Relaxed surfaces of TaNb5C4 (C2/m)

Miller indices refer to the conventional cell with roughly a = 13.7 Å, b = 3.1 Å, c = 6.3 Å, beta = 103.9°. A slab's termination, or an adsorbate's site, needn't be the most stable one. Unless it was free, the lattice is the bulk crystal's, which may come from another functional.

A (100) slab (8 C, 10 Nb and 2 Ta atoms), relaxed in r2SCAN with the first 7 atoms held:
20
Lattice="3.1279 0 0 0 6.2696 0 0 0 26.0316" pbc="T T F"
Nb 1.564 1.491 11.923
C 0 3.004 11.931
Nb 1.564 4.514 11.931
C 1.564 1.431 14.101
Ta 0 2.999 14.141
Nb 0 6.134 14.141
C 1.564 4.567 14.182
C 0 3.059 7.412
C 0 6.169 7.485
Nb 1.564 1.494 7.645
Ta 1.564 4.611 7.602
Nb 0 3.092 9.73
C 1.564 4.625 9.697
Nb 0 6.158 9.731
Nb 1.564 1.448 16.332
Nb 1.564 4.537 16.349
C 0 2.986 16.35
Nb 0 6.166 18.44
Nb 0 2.809 18.475
C 1.564 1.35 18.709

A (100) slab (8 C, 10 Nb and 2 Ta atoms), relaxed in r2SCAN:
20
Lattice="3.1279 0 0 0 6.2696 0 0 0 25.9869" pbc="T T F"
C 1.564 4.635 7.364
Nb 0 3.135 7.547
Nb 0 6.13 7.565
C 0 3.069 9.646
Nb 1.564 1.5 9.713
Ta 1.564 4.627 9.707
C 0 6.187 9.685
Nb 0 3.119 11.886
C 1.564 4.628 11.888
Nb 0 6.156 11.882
Nb 1.564 1.477 14.105
C 0 3.005 14.099
Nb 1.564 4.514 14.101
C 1.564 1.446 16.302
Ta 0 3.006 16.28
C 1.564 4.564 16.341
Nb 0 6.133 16.274
Nb 1.564 1.503 18.422
Nb 1.564 4.498 18.439
C 0 2.998 18.623

A (11-2) slab (20 C, 25 Nb and 5 Ta atoms), relaxed in r2SCAN:
50
Lattice="7.0252 0 0 2.8521 8.3849 0 0 0 23.8622" pbc="T T F"
C 4.919 0.73 7.412
C 7.713 2.148 7.396
C 2.153 6.276 7.386
C 4.947 7.677 7.413
Nb 2.75 1.298 7.619
Nb 5.67 2.708 7.593
Ta 9.859 8.361 7.617
Nb 1.448 4.253 7.659
Nb 4.23 5.708 7.658
Nb 7.094 7.059 7.656
Nb 4.897 0.706 9.694
C 2.777 1.39 9.727
C 5.623 2.79 9.701
C 8.399 4.203 9.721
Nb 4.943 7.684 9.723
C 2.86 8.381 9.695
Ta 7.717 2.101 9.763
Nb 3.501 3.455 9.77
Nb 6.301 4.873 9.75
Nb 9.159 6.289 9.77
Nb 6.992 0.001 11.931
Nb 2.806 1.401 11.874
C 0.715 2.084 11.926
Nb 5.612 2.836 11.856
C 3.487 3.479 11.942
Ta 8.418 4.194 11.931
C 6.323 4.908 11.92
C 9.095 6.303 11.936
Nb 4.199 5.551 12.006
Nb 7.004 6.986 11.989
Nb 4.868 0.703 14.139
Nb 7.677 2.098 14.092
Nb 3.509 3.514 14.112
C 8.436 4.184 14.141
Nb 6.31 4.933 14.092
Ta 9.118 6.286 14.099
C 7.033 6.997 14.135
C 6.95 0.006 14.167
C 4.188 5.597 14.162
Nb 4.914 7.681 14.168
Ta 6.977 0.026 16.245
Nb 2.717 1.328 16.206
Nb 5.58 2.679 16.204
Nb 8.363 4.134 16.203
Nb 7.06 7.089 16.243
Nb 4.141 5.679 16.269
C 4.864 0.71 16.449
C 4.892 7.657 16.45
C 7.658 2.111 16.476
C 9.122 6.239 16.466

A (001) slab (24 C, 30 Nb and 6 Ta atoms), relaxed in r2SCAN:
60
Lattice="6.2557 0 0 1.5639 6.8489 0 0 0 33.1646" pbc="T T F"
Nb 6.25 0.743 7.67
Nb 1.517 3.237 8.554
Nb 4.747 3.247 8.566
C 1.554 1.138 8.908
C 4.706 1.141 8.915
Nb 3.112 5.868 9.588
Nb 6.271 5.865 9.593
C 3.124 3.654 9.917
C 6.263 3.658 9.967
Ta 3.129 1.487 10.443
Ta 6.261 1.507 10.594
C 1.568 6.189 11.04
C 4.691 6.198 11.043
Nb 1.576 4.001 11.44
Nb 4.679 3.995 11.428
C 1.574 1.83 12.028
C 4.684 1.83 12.026
Nb 3.139 6.553 12.506
Nb 6.246 6.555 12.502
Nb 3.128 2.255 13.512
Nb 6.255 2.258 13.549
Nb 1.563 4.785 14.592
Nb 4.692 4.792 14.594
C 1.566 2.658 15.053
C 4.691 2.659 15.051
Nb 1.565 0.486 15.638
Nb 4.691 0.487 15.635
C 3.128 5.143 16.063
C 6.256 5.144 16.064
Ta 3.128 2.993 16.578
Ta 6.255 2.995 16.587
C 3.128 0.844 17.1
C 6.256 0.845 17.101
Nb 1.562 5.502 17.527
Nb 4.692 5.501 17.53
C 1.562 3.33 18.112
C 4.693 3.329 18.114
Nb 1.565 1.203 18.573
Nb 4.692 1.197 18.57
Nb 3.128 3.73 19.616
Nb 6.255 3.733 19.652
Nb 1.552 6.284 20.658
Nb 4.701 6.282 20.662
C 1.554 4.158 21.137
C 4.699 4.158 21.138
Nb 1.552 1.987 21.725
Nb 4.704 1.993 21.737
C 3.124 6.648 22.125
C 6.257 6.639 22.121
Ta 3.123 4.481 22.571
Ta 6.254 4.501 22.721
C 3.121 2.33 23.197
C 6.26 2.334 23.248
Nb 3.112 0.123 23.571
Nb 6.271 0.12 23.577
C 4.678 4.848 24.25
C 1.574 4.85 24.256
Nb 4.637 2.741 24.599
Nb 1.611 2.751 24.61
Nb 3.134 5.245 25.495

A (11-1) slab (32 C, 40 Nb and 8 Ta atoms), relaxed in r2SCAN:
80
Lattice="7.0252 0 0 -2.7137 13.3332 0 0 0 26.0393" pbc="T T F"
Nb 3.632 10.781 7.68
C 2.212 6.007 8.11
C 4.312 12.59 8.09
Nb 4.163 5.34 8.155
Nb -0.62 11.906 8.346
C 4.973 7.182 8.53
C 2.804 0.537 8.587
Nb 0.141 6.525 8.603
Nb 2.216 13.231 8.621
Ta 0.691 1.122 8.985
C 5.623 1.888 9.015
Ta 2.852 7.829 8.957
C 0.76 8.521 8.994
Nb -1.362 9.039 9.319
Nb 3.456 2.381 9.384
C 1.375 3.147 9.492
C 3.552 9.854 9.509
Nb -0.645 3.699 9.77
Nb 1.448 10.395 9.764
Nb 2.156 5.108 10.166
Nb 4.304 11.836 10.3
Nb 4.955 6.494 10.744
Nb 0.083 13.154 10.789
C 2.872 7.148 10.908
C 0.7 0.484 10.96
Nb 5.587 1.156 11.192
Nb 0.742 7.814 11.18
C 3.482 1.809 11.432
C -1.381 8.466 11.404
Ta 3.564 9.163 11.624
Ta 1.393 2.459 11.676
C 6.323 3.136 11.845
C 1.45 9.806 11.84
Nb 4.202 3.748 12.124
Nb -0.672 10.401 12.128
C 2.072 4.462 12.296
C 4.233 11.125 12.346
Nb -0.009 5.086 12.548
Nb 2.14 11.749 12.579
Nb 2.829 6.438 12.999
Nb -2.061 13.107 13.04
Nb 3.491 1.125 13.492
Nb -1.372 7.796 13.46
C 1.409 1.75 13.744
C 3.56 8.42 13.694
Nb 6.305 2.464 13.915
Nb 1.439 9.144 13.911
C 4.184 3.075 14.194
C -0.682 9.739 14.199
Ta 2.088 3.753 14.364
Ta 4.229 10.383 14.415
C 0 4.403 14.607
C 2.148 11.079 14.636
Nb 4.92 5.056 14.848
Nb 0.026 11.731 14.859
C 2.782 5.728 15.079
C -2.104 12.397 15.131
Nb 0.685 6.391 15.251
Nb 2.838 13.051 15.295
Nb 3.49 7.709 15.739
Nb 1.326 1.103 15.873
Nb 4.127 2.513 16.27
Nb -0.68 9.15 16.276
C 2.107 3.065 16.548
C 4.241 9.691 16.53
Nb 0.025 3.831 16.655
Nb 2.13 10.506 16.721
C 4.884 4.324 17.024
C 0.008 11.024 17.045
Ta 2.791 5.089 17.054
Ta -2.084 11.716 17.082
Nb 5.577 6.314 17.418
Nb 0.627 13.02 17.436
C 0.677 5.675 17.452
C 2.82 12.363 17.509
Nb 1.388 7.639 17.693
C 1.27 0.205 17.929
Nb 6.344 0.872 17.884
C 3.481 6.955 17.95
Nb 4.161 8.764 18.359
